Relaxed structures from a DFT study of these cases:
- MoCl5 adsorbed on a full inhibitor layer of butanethiol (bound by BuSH + OH* → C4H9S* + H2O; 3.1 per nm²) on amorphous Ta2O5 with 4.7 OH per nm²
- the reaction [C4H9S]* + MoCl5 → Cl* + [C4H9S]MoCl4 at a full inhibitor layer of butanethiol (bound by BuSH + OH* → C4H9S* + H2O; 3.1 per nm²) on amorphous Ta2O5 with 4.7 OH per nm²
- the reaction MoCl5 → MoCl4* + Cl* at a full inhibitor layer of butanethiol (bound by BuSH + OH* → C4H9S* + H2O; 3.1 per nm²) on amorphous Ta2O5 with 4.7 OH per nm²
- the reaction O-H* + MoCl5 → O-MoCl4* + HCl at a full inhibitor layer of butanethiol (bound by BuSH + OH* → C4H9S* + H2O; 3.1 per nm²) on amorphous Ta2O5 with 4.7 OH per nm²
- MoCl5 adsorbed on a full inhibitor layer of butanethiol (bound by BuSH + OH* → C4H9S* + H2O; 3.1 per nm²), less one molecule per cell, on amorphous Ta2O5 with 4.7 OH per nm²
- the reaction [C4H9S]* + MoCl5 → Cl* + [C4H9S]MoCl4 at a full inhibitor layer of butanethiol (bound by BuSH + OH* → C4H9S* + H2O; 3.1 per nm²), less one molecule per cell, on amorphous Ta2O5 with 4.7 OH per nm²
- the reaction MoCl5 → MoCl4* + Cl* at a full inhibitor layer of butanethiol (bound by BuSH + OH* → C4H9S* + H2O; 3.1 per nm²), less one molecule per cell, on amorphous Ta2O5 with 4.7 OH per nm²
- the reaction O-H* + MoCl5 → O-MoCl4* + HCl at a full inhibitor layer of butanethiol (bound by BuSH + OH* → C4H9S* + H2O; 3.1 per nm²), less one molecule per cell, on amorphous Ta2O5 with 4.7 OH per nm²

They can include metastable forms and reference structures, such as a clean host or a free molecule. Learned potentials proposed many of the starting structures, and made any amorphous part.

A slab (C16Cl5H44MoO62S4Ta24, net moment 3 μB), relaxed in r2SCAN+rVV10 with the first 49 atoms held:
156
Lattice="11.1278 0 0 -0.443 11.4116 0 0 0 30" pbc="T T F"
H 3.724 9.519 6
H 2.882 7.387 6.176
O 2.842 9.295 6.318
O 2.924 6.495 6.567
H 0.595 9.244 6.573
H 1.854 0.684 7.546
O 0.745 9.534 7.479
H 6.773 5.905 7.679
O 9.882 7.999 7.74
O 7.698 6.181 7.752
O 4.599 10.291 7.785
O 2.536 0.328 8.125
O 4.84 5.154 8.054
Ta 2.679 9.712 8.248
Ta 3.183 6.081 8.387
O 7.596 0.341 8.471
O 9.711 10.951 8.577
H 5.228 4.593 8.747
O 1.61 5.16 8.701
O 10.525 2.332 8.774
O 10.202 5.142 8.752
Ta 9.133 6.652 8.841
O 3.209 7.957 8.753
Ta 5.841 0.005 9.033
O 1.934 2.64 8.963
Ta 10.502 9.309 9.037
O 4.866 1.625 9.154
Ta 9.224 1.087 9.33
Ta 0.371 3.85 9.551
O 7.918 2.576 9.663
O 1.227 9.525 9.707
Ta 3.028 1.444 9.814
O 8.508 8.423 9.819
O 3.427 10.754 9.916
O -0.254 7.551 10.129
O 3.652 5.793 10.381
O 8.093 5.995 10.474
O 5.946 4.169 10.618
O 5.814 10.594 10.649
Ta 7.89 4.029 10.814
O 9.86 3.814 10.904
O 9.649 0.663 11.041
O 5.704 8.032 10.97
O 10.435 9.963 11.014
O 1.763 1.004 11.234
O 3.557 2.826 11.165
O 1.224 3.877 11.188
Ta 7.494 7.897 11.373
O 2.809 8.551 11.393
Ta 0.799 8.471 11.546
Ta 4.376 9.494 11.55
Ta 4.325 4.61 11.556
Ta 0.179 0.009 12.258
O -0.058 2.039 12.546
O 1.366 6.799 12.496
O 7.61 9.372 12.541
O 3.781 11.103 12.507
O 8.012 3.568 12.604
Ta 1.957 2.673 12.709
O 10.302 8.065 12.733
O 1.025 10.009 12.692
O 5.396 5.512 12.86
Ta 10.035 3.607 12.993
O 2.952 4.568 13.003
O 10.064 5.438 12.984
O 7.752 6.789 12.971
O 4.807 8.845 13.294
O 1.551 0.83 13.733
O 3.537 2.161 13.66
O 9.637 11 13.653
O 0.824 3.897 13.857
Ta 1.678 5.805 14.011
Ta 3.408 0.231 14.056
Ta 9.648 7.028 14.112
Ta 6.556 5.857 14.302
Ta 8.067 10.206 14.269
O 7.395 0.297 14.419
O 3.035 6.965 14.703
O 9.463 3.159 14.764
O 8.665 8.459 14.934
O 2.913 9.859 14.889
O 0.167 6.602 14.963
Ta 4.16 8.459 15.047
O 8.385 5.669 15.117
O 4.867 0.55 15.246
O 6.37 4.204 15.229
O 5.696 7.101 15.279
O 5.969 9.683 15.537
H 0.826 1.532 15.81
Ta 8.097 3.748 15.926
Ta 6.492 0.472 16.207
H 2.5 1.836 16.306
H 6.321 9.17 16.28
S 2.263 4.585 16.437
O 7.569 2.053 16.472
C 1.451 1.869 16.637
H 0.746 10.514 16.639
H 0.093 3.592 16.68
S 8.448 10.848 16.71
C 1.087 3.297 17.015
H 8.018 8.513 17.195
H 2.381 10.943 17.188
Cl 4.03 8.485 17.437
C 1.325 10.93 17.47
Cl 4.921 2.208 17.579
C 1.309 0.92 17.825
S 1.876 6.054 17.796
C 8.288 9.384 17.799
S 8.819 4.71 17.919
H 10.332 8.703 17.91
O 5.634 10.97 17.882
H 5.021 10.209 17.98
H 1.136 3.425 18.098
H 0.264 0.905 18.157
H 1.239 10.247 18.316
H 9.812 2.568 18.503
H 7.483 9.634 18.49
H 4.14 5.856 18.557
C 9.563 9.11 18.577
H 1.91 1.296 18.659
C 3.172 5.695 19.035
H 9.95 10.051 18.98
C 9.318 3.358 19.073
H 3.1 4.645 19.331
H 8.807 7.244 19.35
Mo 6.039 1.083 19.469
H 8.408 2.96 19.519
H -0.064 4.475 19.662
C 9.293 8.148 19.731
H 0.124 7.239 19.792
H 2.791 7.647 19.886
C 10.229 3.945 20.136
C 2.983 6.623 20.227
Cl 3.713 11.346 20.156
H 8.586 8.622 20.419
Cl 7.916 0.109 20.476
H 0.132 2.087 20.495
H 5.077 6.97 20.546
C 10.573 7.774 20.461
H 9.672 4.696 20.705
Cl 6.088 3.013 20.764
H 2.103 6.314 20.799
H -0.033 8.662 20.826
C 10.759 2.868 21.078
C 4.216 6.62 21.127
H 10.374 7.129 21.319
H 4.445 5.593 21.427
H 9.919 2.382 21.582
H 1.468 3.899 21.6
C 0.603 3.449 22.096
H 3.807 8.534 22.06
C 4.022 7.503 22.351
H 0.124 4.226 22.698
H 0.976 2.682 22.775
H 3.19 7.145 22.962
H 4.915 7.512 22.977

A slab (C16Cl5H44MoO62S4Ta24, net moment 3 μB), relaxed in r2SCAN+rVV10 with the first 49 atoms held:
156
Lattice="11.1278 0 0 -0.443 11.4116 0 0 0 30" pbc="T T F"
H 3.724 9.519 6
H 2.882 7.387 6.176
O 2.842 9.295 6.318
O 2.924 6.495 6.567
H 0.595 9.244 6.573
H 1.854 0.684 7.546
O 0.745 9.534 7.479
H 6.773 5.905 7.679
O 9.882 7.999 7.74
O 7.698 6.181 7.752
O 4.599 10.291 7.785
O 2.536 0.328 8.125
O 4.84 5.154 8.054
Ta 2.679 9.712 8.248
Ta 3.183 6.081 8.387
O 7.596 0.341 8.471
O 9.711 10.951 8.577
H 5.228 4.593 8.747
O 1.61 5.16 8.701
O 10.525 2.332 8.774
O 10.202 5.142 8.752
Ta 9.133 6.652 8.841
O 3.209 7.957 8.753
Ta 5.841 0.005 9.033
O 1.934 2.64 8.963
Ta 10.502 9.309 9.037
O 4.866 1.625 9.154
Ta 9.224 1.087 9.33
Ta 0.371 3.85 9.551
O 7.918 2.576 9.663
O 1.227 9.525 9.707
Ta 3.028 1.444 9.814
O 8.508 8.423 9.819
O 3.427 10.754 9.916
O -0.254 7.551 10.129
O 3.652 5.793 10.381
O 8.093 5.995 10.474
O 5.946 4.169 10.618
O 5.814 10.594 10.649
Ta 7.89 4.029 10.814
O 9.86 3.814 10.904
O 9.649 0.663 11.041
O 5.704 8.032 10.97
O 10.435 9.963 11.014
O 1.763 1.004 11.234
O 3.557 2.826 11.165
O 1.224 3.877 11.188
Ta 7.494 7.897 11.373
O 2.809 8.551 11.393
Ta 0.796 8.475 11.538
Ta 4.338 4.615 11.551
Ta 4.373 9.516 11.551
Ta 0.192 0.021 12.238
O 1.285 6.738 12.37
O -0.055 2.043 12.526
O 7.714 9.364 12.513
O 3.754 11.094 12.539
O 7.991 3.535 12.59
Ta 1.949 2.697 12.712
O 1.024 10.026 12.693
O 5.384 5.569 12.828
O 10.303 8.072 12.776
O 10.017 5.415 12.948
Ta 10.023 3.572 13.013
O 2.961 4.547 13.013
O 7.74 6.784 12.963
O 4.906 8.939 13.321
O 3.546 2.142 13.617
O 9.671 11.086 13.687
O 1.521 0.86 13.788
O 0.81 3.92 13.847
Ta 1.725 5.863 13.918
Ta 3.346 0.249 14.07
Ta 9.656 6.941 14.089
Ta 6.541 5.873 14.294
O 3.072 7.055 14.347
Ta 8.211 10.094 14.259
O 6.702 11.178 14.421
O 9.371 3.066 14.723
O 0.182 6.575 14.927
O 8.631 8.363 14.942
O 2.839 9.866 14.947
Ta 4.227 8.519 15.023
O 6.224 4.178 15.099
O 8.336 5.57 15.097
O 5.689 7.123 15.291
O 4.655 0.65 15.434
Ta 7.872 3.545 15.814
H 0.356 3.459 16.06
O 5.257 9.644 16.14
Ta 6.287 0.12 16.197
O 7.241 1.861 16.218
H 0.026 0.945 16.258
H 1.805 2.598 16.561
H 2.508 10.355 16.59
S 2.557 5.416 16.658
S 8.275 10.674 16.729
C 0.793 2.88 16.877
C -0.058 1.645 17.091
H 10.016 1.922 17.171
H 0.246 5.644 17.253
S 3.217 7.294 17.265
H 8.117 8.334 17.28
H 10.54 8.98 17.513
Cl 1.974 10.973 17.624
H 5.283 6.157 17.669
C 1.105 5.219 17.777
C 8.426 9.223 17.832
S 8.343 4.4 17.919
H 0.209 1.124 18.012
Cl 4.363 2.624 17.976
O 6 0.02 18.123
C 0.896 3.759 18.118
C 4.649 6.793 18.29
C 9.851 9.126 18.354
H 5.155 7.744 18.484
H 5.711 10.621 18.646
H 8.751 2.15 18.692
H -0.043 3.714 18.681
H 1.33 5.823 18.654
H 7.727 9.392 18.656
H 1.683 3.394 18.781
H 10.13 10.081 18.813
H 9.879 7.036 18.884
C 8.206 2.992 19.119
H 7.151 2.729 19.192
Mo 4.208 0.642 19.331
H 3.625 5.219 19.332
H 1.076 8.057 19.285
C 10.031 8.005 19.373
C 4.212 6.113 19.571
H 6.003 4.96 19.825
C 0.277 8.069 20.031
Cl 4.077 9.74 20.008
H 3.581 6.797 20.146
H 9.253 8.084 20.141
H 9.651 4.065 20.326
Cl 2.2 1.119 20.436
C 5.417 5.683 20.404
C 8.798 3.391 20.464
H 10.042 1.653 20.645
H 6.061 6.55 20.587
H 0.396 8.993 20.601
H 0.434 7.233 20.715
Cl 5.631 1.461 20.973
H 8.051 3.944 21.042
C 9.265 2.156 21.233
H 8.43 1.457 21.329
H 4.358 4.18 21.547
C 4.982 5.059 21.722
H 5.841 4.734 22.31
H 4.415 5.775 22.322
H 10.657 3.204 22.524
C 9.815 2.512 22.606
H 10.17 1.623 23.128
H 9.049 2.982 23.226

A slab (C16Cl4H43MoO62S4Ta24, net moment 3 μB), relaxed in r2SCAN+rVV10 with the first 49 atoms held:
154
Lattice="11.1278 0 0 -0.443 11.4116 0 0 0 30" pbc="T T F"
H 3.724 9.519 6
H 2.882 7.387 6.176
O 2.842 9.295 6.318
O 2.924 6.495 6.567
H 0.595 9.244 6.573
H 1.854 0.684 7.546
O 0.745 9.534 7.479
H 6.773 5.905 7.679
O 9.882 7.999 7.74
O 7.698 6.181 7.752
O 4.599 10.291 7.785
O 2.536 0.328 8.125
O 4.84 5.154 8.054
Ta 2.679 9.712 8.248
Ta 3.183 6.081 8.387
O 7.596 0.341 8.471
O 9.711 10.951 8.577
H 5.228 4.593 8.747
O 1.61 5.16 8.701
O 10.525 2.332 8.774
O 10.202 5.142 8.752
Ta 9.133 6.652 8.841
O 3.209 7.957 8.753
Ta 5.841 0.005 9.033
O 1.934 2.64 8.963
Ta 10.502 9.309 9.037
O 4.866 1.625 9.154
Ta 9.224 1.087 9.33
Ta 0.371 3.85 9.551
O 7.918 2.576 9.663
O 1.227 9.525 9.707
Ta 3.028 1.444 9.814
O 8.508 8.423 9.819
O 3.427 10.754 9.916
O -0.254 7.551 10.129
O 3.652 5.793 10.381
O 8.093 5.995 10.474
O 5.946 4.169 10.618
O 5.814 10.594 10.649
Ta 7.89 4.029 10.814
O 9.86 3.814 10.904
O 9.649 0.663 11.041
O 5.704 8.032 10.97
O 10.435 9.963 11.014
O 1.763 1.004 11.234
O 3.557 2.826 11.165
O 1.224 3.877 11.188
Ta 7.494 7.897 11.373
O 2.809 8.551 11.393
Ta 0.797 8.477 11.533
Ta 4.339 4.614 11.551
Ta 4.371 9.521 11.56
Ta 0.197 0.021 12.231
O 1.265 6.729 12.329
O -0.054 2.044 12.522
O 7.731 9.371 12.492
O 7.998 3.532 12.591
O 3.754 11.097 12.555
Ta 1.952 2.694 12.714
O 1.02 10.021 12.695
O 5.384 5.548 12.844
O 10.295 8.076 12.781
Ta 10.031 3.574 13.007
O 2.954 4.552 13.001
O 10.01 5.418 12.957
O 7.729 6.792 12.974
O 4.896 8.934 13.328
O 3.539 2.154 13.627
O 9.672 11.099 13.676
O 1.523 0.859 13.776
O 0.809 3.915 13.861
Ta 1.719 5.868 13.887
Ta 3.341 0.245 14.094
Ta 9.653 6.948 14.094
Ta 8.218 10.097 14.242
Ta 6.524 5.885 14.316
O 3.041 7.092 14.296
O 6.68 11.143 14.363
O 9.385 3.052 14.723
O 0.185 6.581 14.92
O 8.615 8.373 14.947
O 2.833 9.883 14.933
Ta 4.185 8.543 15.027
O 8.334 5.576 15.115
O 6.228 4.206 15.152
O 5.636 7.109 15.308
O 4.648 0.681 15.456
Ta 7.902 3.555 15.809
Ta 6.307 0.124 16.141
O 7.25 1.856 16.145
H 0.476 2.377 16.134
H 2.216 2.618 16.053
O 5.287 9.644 16.109
H 1.458 0.164 16.402
S 2.63 5.295 16.47
C 1.397 2.325 16.726
S 8.35 10.772 16.694
H 0.281 4.919 16.82
C 1.63 0.896 17.198
S 3.047 7.207 17.208
H 7.982 8.464 17.269
C 1.16 4.76 17.448
H 10.477 8.882 17.45
H 2.658 0.759 17.555
H 5.175 6.255 17.73
C 8.397 9.319 17.806
C 1.327 3.315 17.881
S 8.565 4.212 17.934
H 0.967 0.63 18.024
O 5.532 11.406 18.064
H 9.487 1.991 18.208
Cl 4.886 2.905 18.183
H 1.107 5.433 18.303
C 4.454 6.83 18.315
C 9.809 9.058 18.303
H 5.422 10.513 18.438
H 0.47 3.072 18.518
H 2.211 3.221 18.512
H 4.863 7.824 18.52
H 7.74 9.57 18.643
H 9.587 6.954 18.706
C 8.804 2.593 18.813
H 10.184 9.951 18.813
H 7.833 2.1 18.857
H 0.882 7.634 19.148
H 3.544 5.175 19.335
C 9.856 7.865 19.254
Mo 4.491 0.925 19.469
C 4.038 6.12 19.585
Cl 3.473 9.986 19.614
H 5.98 5.241 19.847
C 0.096 7.707 19.903
H 9.093 7.99 20.03
H 3.329 6.741 20.14
H 10.722 1.166 20.193
C 9.364 2.833 20.203
H 10.181 3.563 20.173
C 5.262 5.813 20.446
H 0.14 6.816 20.532
H 0.339 8.57 20.527
H 9.089 0.768 20.734
Cl 2.684 1.696 20.716
H 5.751 6.754 20.724
C 9.88 1.523 20.798
H 8.579 3.254 20.837
Cl 6.219 1.076 20.983
H 4.435 4.064 21.419
C 4.891 5.019 21.69
C 10.327 1.691 22.242
H -0.013 2.442 22.321
H 5.771 4.806 22.298
H 4.181 5.571 22.309
H 10.723 0.758 22.642
H 9.491 2.003 22.873

A slab (C16H44O62S4Ta24), relaxed in r2SCAN+rVV10 with the first 49 atoms held:
150
Lattice="11.1278 0 0 -0.443 11.4116 0 0 0 30" pbc="T T F"
H 3.724 9.519 6
H 2.882 7.387 6.176
O 2.842 9.295 6.318
O 2.924 6.495 6.567
H 0.595 9.244 6.573
H 1.854 0.684 7.546
O 0.745 9.534 7.479
H 6.773 5.905 7.679
O 9.882 7.999 7.74
O 7.698 6.181 7.752
O 4.599 10.291 7.785
O 2.536 0.328 8.125
O 4.84 5.154 8.054
Ta 2.679 9.712 8.248
Ta 3.183 6.081 8.387
O 7.596 0.341 8.471
O 9.711 10.951 8.577
H 5.228 4.593 8.747
O 1.61 5.16 8.701
O 10.525 2.332 8.774
O 10.202 5.142 8.752
Ta 9.133 6.652 8.841
O 3.209 7.957 8.753
Ta 5.841 0.005 9.033
O 1.934 2.64 8.963
Ta 10.502 9.309 9.037
O 4.866 1.625 9.154
Ta 9.224 1.087 9.33
Ta 0.371 3.85 9.551
O 7.918 2.576 9.663
O 1.227 9.525 9.707
Ta 3.028 1.444 9.814
O 8.508 8.423 9.819
O 3.427 10.754 9.916
O -0.254 7.551 10.129
O 3.652 5.793 10.381
O 8.093 5.995 10.474
O 5.946 4.169 10.618
O 5.814 10.594 10.649
Ta 7.89 4.029 10.814
O 9.86 3.814 10.904
O 9.649 0.663 11.041
O 5.704 8.032 10.97
O 10.435 9.963 11.014
O 1.763 1.004 11.234
O 3.557 2.826 11.165
O 1.224 3.877 11.188
Ta 7.494 7.897 11.373
O 2.809 8.551 11.393
Ta 4.327 4.622 11.561
Ta 0.79 8.414 11.583
Ta 4.36 9.518 11.553
Ta 0.217 0.001 12.214
O -0.045 2.031 12.516
O 1.315 6.817 12.538
O 7.706 9.389 12.489
O 7.989 3.519 12.585
O 3.763 11.097 12.559
Ta 1.951 2.71 12.708
O 1.021 10.003 12.699
O 5.349 5.594 12.85
O 10.242 8.077 12.769
Ta 10.036 3.572 12.977
O 2.928 4.573 12.982
O 9.965 5.42 12.961
O 7.7 6.802 12.98
O 4.863 8.913 13.327
O 3.563 2.177 13.616
O 9.706 11.089 13.68
O 1.549 0.863 13.782
O 0.768 3.912 13.817
Ta 3.367 0.292 14.091
Ta 1.751 5.794 14.127
Ta 9.636 6.949 14.099
Ta 8.231 10.118 14.212
Ta 6.495 5.922 14.312
O 6.763 11.253 14.378
O 3.073 7.025 14.629
O 9.381 3.057 14.705
O 8.603 8.399 14.947
O 0.122 6.575 14.966
Ta 4.186 8.566 15.049
O 2.862 9.923 14.96
O 6.202 4.217 15.114
O 8.305 5.592 15.129
O 5.672 7.158 15.341
O 4.664 0.71 15.485
Ta 7.889 3.583 15.748
H 0.312 3.448 16.036
O 7.236 1.921 16.143
O 5.368 9.687 16.076
Ta 6.317 0.123 16.153
S 2.322 4.761 16.303
H 1.097 1.095 16.404
H 2.684 1.875 16.485
S 8.401 10.819 16.709
C 0.861 3.832 16.896
C 1.85 1.499 17.091
H 10.325 8.626 17.07
H 7.815 8.55 17.213
H 4.583 5.915 17.253
H 0.22 4.552 17.407
H 2.249 10.943 17.471
S 3.341 7.892 17.575
C 8.4 9.309 17.734
C 1.239 2.687 17.824
S 8.433 4.235 17.948
O 6.071 0.243 18.049
C 2.347 0.407 18.028
C 9.807 8.812 18.018
C 4.532 6.597 18.1
H 0.517 6.721 18.113
H 5.508 7.068 18.219
H 3.937 8.937 18.182
H 0.328 2.352 18.341
H 9.14 6.804 18.326
H 8.689 1.87 18.362
H 10.381 9.59 18.535
H 3.181 0.761 18.639
H 1.929 3.045 18.598
H 1.548 0.077 18.7
H 6.734 0.365 18.73
H 4.963 4.009 18.716
H 7.883 9.564 18.664
C 9.773 7.532 18.842
C 8.276 2.697 18.943
H 7.208 2.52 19.093
C 0.024 6.93 19.065
H 3.036 5.515 19.17
C 4.064 5.854 19.336
C 4.956 4.646 19.609
H -0.039 5.993 19.625
H 0.671 7.613 19.622
H 5.99 4.978 19.755
H 9.286 7.73 19.805
H 10.04 3.139 20.087
H 4.048 6.523 20.204
C 9.004 2.834 20.267
H 9.434 0.736 20.401
H 3.479 3.455 20.657
C 4.489 3.842 20.814
H 8.544 3.626 20.869
C 8.988 1.514 21.032
H 5.144 2.988 21.004
H 7.95 1.21 21.213
H 4.471 4.457 21.718
H 10.783 1.869 22.19
C 9.739 1.593 22.354
H 9.725 0.638 22.88
H 9.298 2.345 23.011

A slab (C16H44O62S4Ta24), relaxed in r2SCAN+rVV10 with the first 49 atoms held:
150
Lattice="11.1278 0 0 -0.443 11.4116 0 0 0 30" pbc="T T F"
H 3.724 9.519 6
H 2.882 7.387 6.176
O 2.842 9.295 6.318
O 2.924 6.495 6.567
H 0.595 9.244 6.573
H 1.854 0.684 7.546
O 0.745 9.534 7.479
H 6.773 5.905 7.679
O 9.882 7.999 7.74
O 7.698 6.181 7.752
O 4.599 10.291 7.785
O 2.536 0.328 8.125
O 4.84 5.154 8.054
Ta 2.679 9.712 8.248
Ta 3.183 6.081 8.387
O 7.596 0.341 8.471
O 9.711 10.951 8.577
H 5.228 4.593 8.747
O 1.61 5.16 8.701
O 10.525 2.332 8.774
O 10.202 5.142 8.752
Ta 9.133 6.652 8.841
O 3.209 7.957 8.753
Ta 5.841 0.005 9.033
O 1.934 2.64 8.963
Ta 10.502 9.309 9.037
O 4.866 1.625 9.154
Ta 9.224 1.087 9.33
Ta 0.371 3.85 9.551
O 7.918 2.576 9.663
O 1.227 9.525 9.707
Ta 3.028 1.444 9.814
O 8.508 8.423 9.819
O 3.427 10.754 9.916
O -0.254 7.551 10.129
O 3.652 5.793 10.381
O 8.093 5.995 10.474
O 5.946 4.169 10.618
O 5.814 10.594 10.649
Ta 7.89 4.029 10.814
O 9.86 3.814 10.904
O 9.649 0.663 11.041
O 5.704 8.032 10.97
O 10.435 9.963 11.014
O 1.763 1.004 11.234
O 3.557 2.826 11.165
O 1.224 3.877 11.188
Ta 7.494 7.897 11.373
O 2.809 8.551 11.393
Ta 4.315 4.61 11.554
Ta 0.805 8.423 11.563
Ta 4.367 9.516 11.558
Ta -0.225 11.396 12.232
O 1.309 6.806 12.502
O 7.647 9.388 12.505
O 3.78 11.162 12.519
O -0.051 2.03 12.581
O 7.997 3.494 12.587
Ta 1.943 2.722 12.705
O 10.221 8.055 12.712
O 1.009 9.978 12.715
O 2.896 4.611 12.928
O 5.348 5.545 12.878
Ta 9.995 3.571 13.011
O 9.945 5.401 13.014
O 7.688 6.803 13.004
O 4.844 8.95 13.298
O 3.575 2.279 13.642
O 9.679 10.993 13.63
O 1.627 0.865 13.774
O 0.787 3.923 13.864
Ta 3.481 0.379 14.072
Ta 1.695 5.788 14.092
Ta 9.618 7.022 14.097
Ta 8.119 10.181 14.219
O 7.417 0.275 14.274
Ta 6.469 5.92 14.323
O 2.939 7.215 14.563
O 9.373 3.159 14.802
O 0.106 6.588 14.946
Ta 4.123 8.546 15.05
O 8.652 8.466 14.968
O 3.009 10.073 15.028
O 6.28 4.237 15.2
O 8.31 5.677 15.177
O 5.604 7.155 15.319
O 4.894 0.824 15.359
O 6.106 9.713 15.498
H 2.099 2.68 15.774
Ta 7.995 3.802 15.908
Ta 6.582 0.435 16.06
S 2.71 4.987 16.174
H 6.389 9.172 16.248
O 7.278 2.147 16.486
C 2.097 3.333 16.649
S 8.631 11.051 16.592
H 1.059 3.427 16.981
H 2.684 0.651 17.319
H 4.004 2.706 17.412
S 3.894 8.577 17.507
H 7.906 8.925 17.518
H 9.649 9.096 17.473
C 8.725 9.621 17.722
O 5.605 11.185 17.746
C 2.963 2.742 17.751
H 4.683 6.323 17.752
H 5.044 10.387 17.906
H 6.005 7.48 17.968
S 8.48 4.541 18.1
C 2.507 1.342 18.154
C 4.963 7.265 18.225
H 1.424 1.344 18.325
H 2.941 3.409 18.621
H 6.479 3.389 18.822
H 7.9 2.342 18.901
C 7.524 3.337 19.132
C 8.709 10.053 19.177
H 4.31 0.869 19.263
H 9.476 10.819 19.339
C 3.226 0.83 19.397
H 7.745 10.521 19.403
H 2.514 11.205 19.614
C 4.804 7.193 19.735
H 8.233 8.081 19.905
H 9.943 8.449 19.907
H 3.782 6.886 19.983
H 5.465 6.39 20.09
H 6.109 8.862 20.111
C 8.957 8.877 20.116
H 4.407 9.253 20.214
H 6.736 0.943 20.289
H 2.969 1.437 20.269
C 5.144 8.486 20.47
C 7.658 3.659 20.609
H 7.433 4.717 20.778
H 8.695 3.5 20.924
H 5.679 3.026 21.167
C 6.957 1.295 21.299
C 6.713 2.793 21.447
H 7.999 1.044 21.518
C 8.863 9.288 21.579
H 7.875 9.696 21.806
H 9.601 10.06 21.814
H 6.326 0.726 21.984
C 5.19 8.3 21.98
H 9.039 8.445 22.248
H 5.971 7.59 22.264
H 4.239 7.915 22.355
H 6.821 3.082 22.496
H 5.393 9.242 22.492

A slab (C16Cl5H44MoO62S4Ta24, net moment 1 μB), relaxed in r2SCAN+rVV10 with the first 49 atoms held:
156
Lattice="11.1278 0 0 -0.443 11.4116 0 0 0 30" pbc="T T F"
H 3.724 9.519 6
H 2.882 7.387 6.176
O 2.842 9.295 6.318
O 2.924 6.495 6.567
H 0.595 9.244 6.573
H 1.854 0.684 7.546
O 0.745 9.534 7.479
H 6.773 5.905 7.679
O 9.882 7.999 7.74
O 7.698 6.181 7.752
O 4.599 10.291 7.785
O 2.536 0.328 8.125
O 4.84 5.154 8.054
Ta 2.679 9.712 8.248
Ta 3.183 6.081 8.387
O 7.596 0.341 8.471
O 9.711 10.951 8.577
H 5.228 4.593 8.747
O 1.61 5.16 8.701
O 10.525 2.332 8.774
O 10.202 5.142 8.752
Ta 9.133 6.652 8.841
O 3.209 7.957 8.753
Ta 5.841 0.005 9.033
O 1.934 2.64 8.963
Ta 10.502 9.309 9.037
O 4.866 1.625 9.154
Ta 9.224 1.087 9.33
Ta 0.371 3.85 9.551
O 7.918 2.576 9.663
O 1.227 9.525 9.707
Ta 3.028 1.444 9.814
O 8.508 8.423 9.819
O 3.427 10.754 9.916
O -0.254 7.551 10.129
O 3.652 5.793 10.381
O 8.093 5.995 10.474
O 5.946 4.169 10.618
O 5.814 10.594 10.649
Ta 7.89 4.029 10.814
O 9.86 3.814 10.904
O 9.649 0.663 11.041
O 5.704 8.032 10.97
O 10.435 9.963 11.014
O 1.763 1.004 11.234
O 3.557 2.826 11.165
O 1.224 3.877 11.188
Ta 7.494 7.897 11.373
O 2.809 8.551 11.393
Ta 4.322 4.61 11.557
Ta 0.806 8.427 11.565
Ta 4.369 9.513 11.562
Ta -0.233 11.397 12.239
O 1.322 6.799 12.51
O 7.65 9.381 12.514
O 3.781 11.14 12.521
O -0.051 2.023 12.575
O 7.987 3.489 12.564
Ta 1.942 2.714 12.699
O 10.242 8.055 12.732
O 1.014 9.984 12.712
O 5.36 5.53 12.894
Ta 9.997 3.574 12.985
O 2.908 4.602 12.954
O 9.912 5.405 13.049
O 7.697 6.809 13.024
O 4.853 8.927 13.301
O 3.594 2.252 13.58
O 9.674 10.985 13.637
O 1.623 0.872 13.779
O 0.77 3.933 13.84
Ta 3.475 0.365 14.07
Ta 1.719 5.797 14.095
Ta 9.636 7.033 14.128
Ta 8.108 10.179 14.231
O 7.41 0.282 14.251
Ta 6.501 5.903 14.332
O 2.958 7.189 14.614
O 9.271 3.097 14.71
O 0.136 6.599 14.95
O 8.663 8.478 14.994
O 3.022 10.049 15.005
O 6.393 4.183 15.139
Ta 4.156 8.54 15.065
O 4.893 0.84 15.328
O 8.342 5.698 15.253
O 5.611 7.112 15.348
O 6.12 9.717 15.505
H 2.93 2.609 15.667
Ta 6.599 0.505 16.037
H 1.222 2.932 15.997
Ta 8.088 3.821 15.97
S 2.634 4.877 16.243
H 6.425 9.206 16.269
C 2.238 3.097 16.354
O 7.269 2.206 16.531
S 8.617 11.144 16.576
H 2.632 0.494 16.963
Cl 10.129 3.662 17.412
H 0.999 0.904 17.466
S 3.866 8.688 17.508
H 8.485 8.934 17.537
C 2.054 1.018 17.739
C 2.425 2.5 17.734
O 5.581 11.272 17.712
H 4.983 10.495 17.847
C 8.51 9.947 17.95
H 3.47 2.608 18.036
H 5.255 3.644 18.011
H 4.816 6.547 18.005
H 6.064 7.792 17.987
S 7.255 4.856 18.23
Cl 9.94 6.688 18.34
C 5.052 7.56 18.334
H 1.823 3.039 18.472
H 10.576 9.668 18.481
H 7.566 10.158 18.455
C 5.979 3.693 18.828
H 6.465 2.72 18.921
C 9.674 10.108 18.918
C 2.332 0.351 19.079
H 1.607 10.709 19.069
H 9.883 11.172 19.069
H 3.396 0.405 19.324
Mo 9.316 4.844 19.55
C 4.983 7.684 19.849
H 1.777 0.846 19.882
H 4.651 4.961 19.943
H 6.175 9.471 19.943
C 5.344 4.138 20.135
H 8.895 8.478 20.091
H 4.453 9.756 20.103
H 3.858 2.576 20.151
Cl 8.711 2.713 20.206
H 4.006 7.336 20.202
H 5.73 6.992 20.258
C 9.358 9.457 20.262
Cl 0.303 4.424 20.363
C 5.259 9.078 20.398
H 0.189 8.627 20.654
C 4.604 2.998 20.828
H 6.114 4.521 20.813
H 8.605 10.062 20.78
H 5.313 2.194 21.051
C 10.591 9.287 21.137
Cl 8.526 6.008 21.305
H -0.047 10.247 21.315
H 3.185 4.248 21.885
C 5.406 9.077 21.913
C 3.92 3.47 22.104
H 10.337 8.854 22.106
H 6.249 8.454 22.223
H 5.575 10.083 22.299
H 4.508 8.681 22.393
H 3.399 2.651 22.601
H 4.645 3.884 22.809
